Relaxed structures from a DFT study of AlMe2(OiPr) adsorbed on amorphous HfO2 with 6.7 OH per nm²

They can include metastable forms and reference structures, such as a clean host or a free molecule. Learned potentials proposed many of the starting structures, and made any amorphous part.

A slab (AlC5H27Hf28O64), relaxed in r2SCAN+rVV10 with the first 49 atoms held:
125
Lattice="11.0452 0 0 -0.3012 10.8186 0 0 0 37" pbc="T T F"
H 3.936 6.808 5
O 4.146 7.473 5.655
H 0.503 1.544 6.021
H 2.618 3.776 6.006
O 1.034 0.885 6.479
O 1.971 3.436 6.627
H 6.892 8.544 6.691
O 1.544 9.102 6.869
O 9.528 8.735 7.066
Hf 3.057 7.979 7.209
H 4.377 10.627 7.22
O 2.018 6.307 7.3
O 4.565 9.685 7.311
O 6.901 8.257 7.61
Hf -0.088 9.996 7.559
O 10.165 4.413 7.75
Hf 2.333 1.742 7.914
O 4.261 1.958 7.916
Hf 1.026 4.792 7.981
H 6.879 6.044 7.958
O 9.872 0.572 8.287
O 6.962 5.309 8.578
O 7.571 2.533 8.751
Hf 8.725 8.243 8.782
O 1.72 0.124 8.932
Hf 5.617 9.168 9.042
O 1.548 3.061 9.13
Hf 8.717 4.309 9.109
O 3.958 7.954 9.117
Hf 5.618 2.347 9.356
O 9.403 6.454 9.389
O 10.53 9.066 9.431
O 5.564 0.263 9.567
Hf 8.797 1.012 9.78
O 7.66 9.826 9.836
O 0.983 5.385 9.872
O 5.046 4.194 9.951
O 6.887 7.56 9.973
O 9.74 2.813 10.215
Hf 6.206 5.764 10.69
O 1.466 8.172 10.661
Hf 0.733 10.249 10.7
Hf -0.152 6.857 10.828
Hf 0.517 3.438 10.92
O 7.726 4.499 10.956
O 4.279 2.079 11.061
O 6.846 1.814 11.203
Hf 3.387 7.977 11.179
O 5.192 9.052 11.168
O 9.958 0.151 11.261
O 0.979 1.48 11.338
O 4.181 6.114 11.337
O 2.778 10.161 11.537
Hf 5.182 0.3 11.64
O 10.298 5.04 11.591
Hf 4.033 3.993 11.779
O 9.401 8.082 11.787
Hf 7.381 8.748 11.765
O 2.085 3.888 12.158
O 6.739 6.92 12.482
Hf 7.484 3.099 12.621
O 5.787 4.242 12.607
O 6.656 10.466 12.563
O 0.425 9.905 12.729
O 0.374 6.878 12.926
Hf 10.792 1.067 12.966
O 8.856 1.662 13.229
O -0.088 3.148 13.208
O 3.008 8.113 13.244
O 4.365 0.205 13.488
Hf 10.213 5.141 13.572
Hf 10.164 8.538 13.741
Hf 2.236 10.079 13.74
O 8.276 4.672 13.795
H 5.825 4.8 13.943
O 8.015 8.83 13.851
O 3.215 5.227 14.016
O 1.554 1.238 14.058
O 6.555 1.875 14.125
Hf 1.858 3.324 14.148
Hf 7.912 0.17 14.285
O 3.889 2.879 14.255
Hf 7.387 6.673 14.362
Hf 1.93 6.8 14.384
O 9.768 10.51 14.547
O 9.426 6.809 14.61
O 0.745 5.049 14.798
O 5.911 5.243 14.865
O 0.978 8.61 14.864
Hf 4.881 1.309 15.074
O 6.018 10.588 15.601
O 3.064 10.682 15.678
Hf 4.174 4.673 15.799
O 6.452 7.687 15.812
H 5.909 9.638 15.808
H 9.8 3.48 15.949
O 8.783 1.099 16.111
O 2.334 3.594 16.229
O 2.937 6.451 16.183
H 7.485 2.655 16.287
H 5.898 7.185 16.429
H 2.426 10.799 16.392
Al 9.86 10.754 16.388
O 4.966 2.782 16.609
H 1.652 4.158 16.613
H 1.289 1.424 16.851
C 8.316 2.225 16.856
C 9.411 3.275 16.949
H 8.266 8.71 16.901
H 3.12 6.91 17.006
H 9.962 8.269 17.086
C 9.242 9.085 17.217
C 0.688 0.646 17.324
H 9.022 4.21 17.36
H 5.237 2.75 17.528
O 4.913 5.535 17.475
H 10.239 2.935 17.575
H 1.022 10.6 17.56
H 5.684 5.219 17.949
H 7.053 1.007 18.113
C 7.821 1.776 18.22
H 0.38 1.033 18.303
H 9.177 9.254 18.3
H 8.641 1.355 18.808
H 7.414 2.621 18.784

A slab (AlC5H27Hf28O64), relaxed in r2SCAN+rVV10 with the first 49 atoms held:
125
Lattice="11.0452 0 0 -0.3012 10.8186 0 0 0 37" pbc="T T F"
H 3.936 6.808 5
O 4.146 7.473 5.655
H 0.503 1.544 6.021
H 2.618 3.776 6.006
O 1.034 0.885 6.479
O 1.971 3.436 6.627
H 6.892 8.544 6.691
O 1.544 9.102 6.869
O 9.528 8.735 7.066
Hf 3.057 7.979 7.209
H 4.377 10.627 7.22
O 2.018 6.307 7.3
O 4.565 9.685 7.311
O 6.901 8.257 7.61
Hf -0.088 9.996 7.559
O 10.165 4.413 7.75
Hf 2.333 1.742 7.914
O 4.261 1.958 7.916
Hf 1.026 4.792 7.981
H 6.879 6.044 7.958
O 9.872 0.572 8.287
O 6.962 5.309 8.578
O 7.571 2.533 8.751
Hf 8.725 8.243 8.782
O 1.72 0.124 8.932
Hf 5.617 9.168 9.042
O 1.548 3.061 9.13
Hf 8.717 4.309 9.109
O 3.958 7.954 9.117
Hf 5.618 2.347 9.356
O 9.403 6.454 9.389
O 10.53 9.066 9.431
O 5.564 0.263 9.567
Hf 8.797 1.012 9.78
O 7.66 9.826 9.836
O 0.983 5.385 9.872
O 5.046 4.194 9.951
O 6.887 7.56 9.973
O 9.74 2.813 10.215
Hf 6.206 5.764 10.69
O 1.466 8.172 10.661
Hf 0.733 10.249 10.7
Hf -0.152 6.857 10.828
Hf 0.517 3.438 10.92
O 7.726 4.499 10.956
O 4.279 2.079 11.061
O 6.846 1.814 11.203
Hf 3.387 7.977 11.179
O 5.192 9.052 11.168
O 9.94 0.17 11.279
O 0.982 1.488 11.342
O 4.192 6.128 11.355
O 2.761 10.164 11.531
Hf 5.188 0.301 11.634
O 10.293 5.048 11.602
Hf 4.044 3.948 11.826
O 9.409 8.094 11.796
Hf 7.383 8.753 11.765
O 2.067 4.017 12.145
O 6.762 6.943 12.494
Hf 7.486 3.127 12.612
O 5.824 4.314 12.604
O 6.654 10.468 12.571
O 0.409 9.918 12.727
O 0.376 6.885 12.936
Hf 10.774 1.076 12.972
O -0.076 3.15 13.181
O 3 8.116 13.246
O 8.843 1.685 13.306
O 4.367 0.173 13.471
Hf 10.233 5.143 13.585
Hf 10.165 8.564 13.743
Hf 2.233 10.08 13.721
O 3.862 2.832 13.792
O 8.298 4.682 13.826
H 5.824 4.876 13.935
O 8.028 8.848 13.867
O 1.547 1.244 14.046
O 6.524 1.921 14.112
Hf 1.874 3.324 14.085
O 3.25 5.284 14.113
Hf 7.863 0.181 14.312
Hf 7.434 6.716 14.379
Hf 1.91 6.819 14.385
O 9.469 6.827 14.625
O 9.755 10.548 14.57
O 0.776 5.01 14.806
O 5.918 5.331 14.861
O 0.989 8.642 14.857
Hf 4.774 1.449 14.956
O 5.873 10.681 15.522
O 3.053 10.734 15.659
H 5.688 9.764 15.773
Hf 4.21 4.902 15.873
O 6.627 7.699 15.911
O 2.685 3.399 16.09
O 2.874 6.577 16.232
O 8.588 0.795 16.298
H 8.135 3.364 16.265
Al 10.233 0.019 16.379
H 0.153 2.376 16.422
O 5.204 3.046 16.381
H 6.157 3.198 16.389
H 2.462 10.711 16.416
H 6.08 7.226 16.559
H 1.47 1.267 16.793
H 2.058 3.331 16.818
C 0.411 1.456 16.964
H 2.98 7.077 17.044
H 9.035 8.517 17.072
H 10.798 8.517 17.145
H 6.851 1.372 17.177
C 8.283 2.975 17.279
C 9.909 9.125 17.334
C 7.922 1.497 17.351
H 9.33 3.135 17.54
O 4.934 5.807 17.525
H 0.279 1.668 18.031
H 7.675 3.553 17.982
H 5.593 5.375 18.072
H 9.858 9.288 18.417
C 8.227 0.884 18.705
H 7.657 10.646 18.714
H 9.286 0.977 18.959
H 7.651 1.394 19.48

A slab (AlC5H27Hf28O64), relaxed in r2SCAN+rVV10 with the first 49 atoms held:
125
Lattice="11.0452 0 0 -0.3012 10.8186 0 0 0 37" pbc="T T F"
H 3.936 6.808 5
O 4.146 7.473 5.655
H 0.503 1.544 6.021
H 2.618 3.776 6.006
O 1.034 0.885 6.479
O 1.971 3.436 6.627
H 6.892 8.544 6.691
O 1.544 9.102 6.869
O 9.528 8.735 7.066
Hf 3.057 7.979 7.209
H 4.377 10.627 7.22
O 2.018 6.307 7.3
O 4.565 9.685 7.311
O 6.901 8.257 7.61
Hf -0.088 9.996 7.559
O 10.165 4.413 7.75
Hf 2.333 1.742 7.914
O 4.261 1.958 7.916
Hf 1.026 4.792 7.981
H 6.879 6.044 7.958
O 9.872 0.572 8.287
O 6.962 5.309 8.578
O 7.571 2.533 8.751
Hf 8.725 8.243 8.782
O 1.72 0.124 8.932
Hf 5.617 9.168 9.042
O 1.548 3.061 9.13
Hf 8.717 4.309 9.109
O 3.958 7.954 9.117
Hf 5.618 2.347 9.356
O 9.403 6.454 9.389
O 10.53 9.066 9.431
O 5.564 0.263 9.567
Hf 8.797 1.012 9.78
O 7.66 9.826 9.836
O 0.983 5.385 9.872
O 5.046 4.194 9.951
O 6.887 7.56 9.973
O 9.74 2.813 10.215
Hf 6.206 5.764 10.69
O 1.466 8.172 10.661
Hf 0.733 10.249 10.7
Hf -0.152 6.857 10.828
Hf 0.517 3.438 10.92
O 7.726 4.499 10.956
O 4.279 2.079 11.061
O 6.846 1.814 11.203
Hf 3.387 7.977 11.179
O 5.192 9.052 11.168
O 9.96 0.152 11.261
O 0.982 1.482 11.339
O 4.182 6.114 11.342
O 2.776 10.162 11.535
Hf 5.185 0.299 11.641
O 10.296 5.04 11.591
Hf 4.036 3.985 11.785
O 9.403 8.083 11.787
Hf 7.383 8.748 11.763
O 2.085 3.911 12.159
O 6.744 6.92 12.482
Hf 7.48 3.103 12.622
O 5.788 4.254 12.616
O 6.661 10.466 12.559
O 0.425 9.905 12.729
O 0.373 6.877 12.924
Hf 10.792 1.068 12.966
O 8.857 1.667 13.228
O -0.085 3.149 13.204
O 3.007 8.113 13.241
O 4.371 0.187 13.487
Hf 10.211 5.138 13.573
Hf 10.164 8.541 13.741
Hf 2.236 10.079 13.74
O 8.272 4.676 13.799
O 8.017 8.83 13.852
H 5.807 4.825 13.961
O 1.551 1.235 14.059
O 6.553 1.875 14.114
Hf 1.86 3.323 14.145
O 3.216 5.23 14.05
O 3.88 2.866 14.214
Hf 7.911 0.175 14.283
Hf 7.394 6.675 14.358
Hf 1.926 6.797 14.37
O 9.767 10.512 14.546
O 9.43 6.81 14.609
O 0.742 5.048 14.799
O 5.897 5.269 14.882
O 0.978 8.606 14.867
Hf 4.877 1.314 15.065
O 6.014 10.593 15.593
O 3.059 10.689 15.678
Hf 4.174 4.678 15.829
O 6.471 7.712 15.812
H 5.908 9.642 15.797
H 9.77 3.5 15.962
O 8.779 1.101 16.107
O 2.336 3.588 16.225
O 2.944 6.49 16.187
H 7.468 2.645 16.289
H 2.714 0.014 16.38
H 5.95 7.189 16.433
Al 9.859 10.762 16.387
O 4.962 2.777 16.577
H 1.641 4.14 16.603
H 1.282 1.444 16.852
C 8.299 2.22 16.859
H 8.278 8.712 16.912
C 9.382 3.281 16.96
H 2.93 6.999 16.999
H 9.976 8.277 17.087
C 9.255 9.092 17.223
C 0.684 0.663 17.322
H 8.978 4.204 17.38
H 5.332 2.892 17.456
H 10.214 2.945 17.584
O 4.932 5.27 17.581
H 1.024 10.621 17.561
H 7.042 0.987 18.105
C 7.803 1.761 18.219
H 4.749 5.933 18.244
H 0.372 1.048 18.301
H 9.195 9.262 18.306
H 8.626 1.344 18.806
H 7.385 2.601 18.781

A slab (AlC5H27Hf28O64), relaxed in r2SCAN+rVV10 with the first 49 atoms held:
125
Lattice="11.0452 0 0 -0.3012 10.8186 0 0 0 37" pbc="T T F"
H 3.936 6.808 5
O 4.146 7.473 5.655
H 0.503 1.544 6.021
H 2.618 3.776 6.006
O 1.034 0.885 6.479
O 1.971 3.436 6.627
H 6.892 8.544 6.691
O 1.544 9.102 6.869
O 9.528 8.735 7.066
Hf 3.057 7.979 7.209
H 4.377 10.627 7.22
O 2.018 6.307 7.3
O 4.565 9.685 7.311
O 6.901 8.257 7.61
Hf -0.088 9.996 7.559
O 10.165 4.413 7.75
Hf 2.333 1.742 7.914
O 4.261 1.958 7.916
Hf 1.026 4.792 7.981
H 6.879 6.044 7.958
O 9.872 0.572 8.287
O 6.962 5.309 8.578
O 7.571 2.533 8.751
Hf 8.725 8.243 8.782
O 1.72 0.124 8.932
Hf 5.617 9.168 9.042
O 1.548 3.061 9.13
Hf 8.717 4.309 9.109
O 3.958 7.954 9.117
Hf 5.618 2.347 9.356
O 9.403 6.454 9.389
O 10.53 9.066 9.431
O 5.564 0.263 9.567
Hf 8.797 1.012 9.78
O 7.66 9.826 9.836
O 0.983 5.385 9.872
O 5.046 4.194 9.951
O 6.887 7.56 9.973
O 9.74 2.813 10.215
Hf 6.206 5.764 10.69
O 1.466 8.172 10.661
Hf 0.733 10.249 10.7
Hf -0.152 6.857 10.828
Hf 0.517 3.438 10.92
O 7.726 4.499 10.956
O 4.279 2.079 11.061
O 6.846 1.814 11.203
Hf 3.387 7.977 11.179
O 5.192 9.052 11.168
O 9.946 0.167 11.274
O 0.983 1.488 11.341
O 4.192 6.126 11.355
O 2.765 10.166 11.532
Hf 5.187 0.299 11.635
O 10.292 5.048 11.6
Hf 4.047 3.951 11.825
O 9.407 8.095 11.792
Hf 7.382 8.755 11.764
O 2.071 4.011 12.141
O 6.758 6.939 12.49
Hf 7.49 3.123 12.611
O 5.824 4.304 12.604
O 6.657 10.47 12.569
O 0.417 9.918 12.729
O 0.373 6.885 12.936
Hf 10.778 1.073 12.971
O -0.077 3.152 13.178
O 2.996 8.122 13.249
O 8.849 1.681 13.294
O 4.377 0.167 13.476
Hf 10.226 5.143 13.582
Hf 10.16 8.56 13.74
Hf 2.235 10.085 13.73
O 3.864 2.841 13.839
O 8.293 4.678 13.82
H 5.832 4.851 13.941
O 8.022 8.845 13.862
O 1.544 1.254 14.046
O 6.538 1.919 14.117
Hf 1.87 3.335 14.083
O 3.243 5.289 14.099
Hf 7.874 0.182 14.309
Hf 7.417 6.713 14.373
Hf 1.904 6.824 14.387
O 9.453 6.823 14.615
O 9.76 10.533 14.561
O 0.767 5.015 14.806
O 5.921 5.306 14.865
O 0.982 8.645 14.863
Hf 4.792 1.434 14.968
O 5.901 10.676 15.539
O 3.039 10.772 15.665
H 5.736 9.749 15.78
Hf 4.199 4.885 15.859
O 6.55 7.715 15.864
O 2.621 3.428 16.112
H 8.143 3.396 16.165
O 2.861 6.558 16.232
O 8.654 0.824 16.277
H 2.698 0.066 16.374
H 1.252 1.399 16.434
O 5.17 3.027 16.409
Al 9.902 10.682 16.399
H 6.121 3.181 16.457
H 6.011 7.238 16.516
H 1.973 3.529 16.817
H 2.985 7.065 17.038
H 10.382 8.195 16.997
H 8.637 8.473 16.997
C 0.606 0.949 17.187
H 6.928 1.432 17.161
C 8.371 3.031 17.173
C 9.605 8.928 17.23
C 8.003 1.56 17.314
H 9.442 3.175 17.337
O 4.925 5.801 17.504
H 0.219 1.765 17.808
H 1.229 0.34 17.854
H 7.839 3.64 17.909
H 5.596 5.382 18.048
H 9.634 9.065 18.319
C 8.323 0.994 18.686
H 7.739 10.761 18.736
H 9.387 1.082 18.919
H 7.765 1.537 19.45

A slab (AlC5H27Hf28O64), relaxed in r2SCAN+rVV10 with the first 49 atoms held:
125
Lattice="11.0452 0 0 -0.3012 10.8186 0 0 0 37" pbc="T T F"
H 3.936 6.808 5
O 4.146 7.473 5.655
H 0.503 1.544 6.021
H 2.618 3.776 6.006
O 1.034 0.885 6.479
O 1.971 3.436 6.627
H 6.892 8.544 6.691
O 1.544 9.102 6.869
O 9.528 8.735 7.066
Hf 3.057 7.979 7.209
H 4.377 10.627 7.22
O 2.018 6.307 7.3
O 4.565 9.685 7.311
O 6.901 8.257 7.61
Hf -0.088 9.996 7.559
O 10.165 4.413 7.75
Hf 2.333 1.742 7.914
O 4.261 1.958 7.916
Hf 1.026 4.792 7.981
H 6.879 6.044 7.958
O 9.872 0.572 8.287
O 6.962 5.309 8.578
O 7.571 2.533 8.751
Hf 8.725 8.243 8.782
O 1.72 0.124 8.932
Hf 5.617 9.168 9.042
O 1.548 3.061 9.13
Hf 8.717 4.309 9.109
O 3.958 7.954 9.117
Hf 5.618 2.347 9.356
O 9.403 6.454 9.389
O 10.53 9.066 9.431
O 5.564 0.263 9.567
Hf 8.797 1.012 9.78
O 7.66 9.826 9.836
O 0.983 5.385 9.872
O 5.046 4.194 9.951
O 6.887 7.56 9.973
O 9.74 2.813 10.215
Hf 6.206 5.764 10.69
O 1.466 8.172 10.661
Hf 0.733 10.249 10.7
Hf -0.152 6.857 10.828
Hf 0.517 3.438 10.92
O 7.726 4.499 10.956
O 4.279 2.079 11.061
O 6.846 1.814 11.203
Hf 3.387 7.977 11.179
O 5.192 9.052 11.168
O 9.942 0.173 11.266
O 0.972 1.474 11.334
O 4.169 6.116 11.323
Hf 5.172 0.307 11.65
O 10.29 5.037 11.584
O 2.789 10.183 11.555
Hf 4.02 4.006 11.759
O 9.402 8.099 11.829
Hf 7.384 8.683 11.761
O 2.086 3.861 12.158
O 6.76 6.862 12.46
O 6.705 10.442 12.507
Hf 7.469 3.121 12.599
O 5.773 4.271 12.585
O 0.438 9.9 12.728
O 0.41 6.852 12.906
Hf 10.769 1.063 12.983
O -0.077 3.152 13.211
O 3.025 8.107 13.241
O 8.846 1.743 13.317
O 4.443 0.104 13.543
Hf 10.25 5.141 13.568
O 8.283 4.716 13.803
H 5.725 4.98 13.827
Hf 10.166 8.6 13.787
Hf 2.243 10.084 13.754
O 7.884 8.711 13.925
O 6.484 1.861 13.96
O 3.198 5.198 13.985
O 1.555 1.224 14.062
Hf 7.884 0.142 14.18
Hf 1.862 3.316 14.158
O 3.897 2.873 14.295
Hf 7.485 6.631 14.365
Hf 1.94 6.795 14.364
O 9.599 10.513 14.36
O 9.504 6.814 14.605
O 0.758 5.033 14.816
O 5.82 5.413 14.756
O 1 8.617 14.848
Hf 4.934 1.321 15.081
O 3.079 10.725 15.704
O 6.599 0.115 15.795
Hf 4.196 4.667 15.762
O 2.372 3.591 16.242
O 2.985 6.451 16.153
O 7.01 7.109 16.342
H 2.458 10.815 16.433
O 5.097 2.846 16.558
H 1.7 4.152 16.645
H 9.472 9.562 16.553
H 6.326 10.313 16.636
H 6.255 6.56 16.688
H 3.188 6.951 16.949
H 10.101 7.986 17.024
H 5.656 2.847 17.337
C 9.421 8.789 17.327
O 5.052 5.537 17.402
H 3.853 9.081 17.482
Al 7.627 8.121 17.762
O 6.457 9.479 17.831
H 4.868 0.628 18.083
H 5.588 5.138 18.09
H 9.867 9.246 18.218
H 4.508 7.715 18.419
C 4.229 8.77 18.462
C 5.445 9.615 18.821
C 5.379 0.263 18.979
H 6.276 0.863 19.143
H 7.962 6.003 19.189
H 3.433 8.891 19.2
C 7.453 6.961 19.352
H 6.419 6.731 19.631
H 4.703 0.406 19.823
H 5.85 9.257 19.777
H 7.921 7.4 20.24
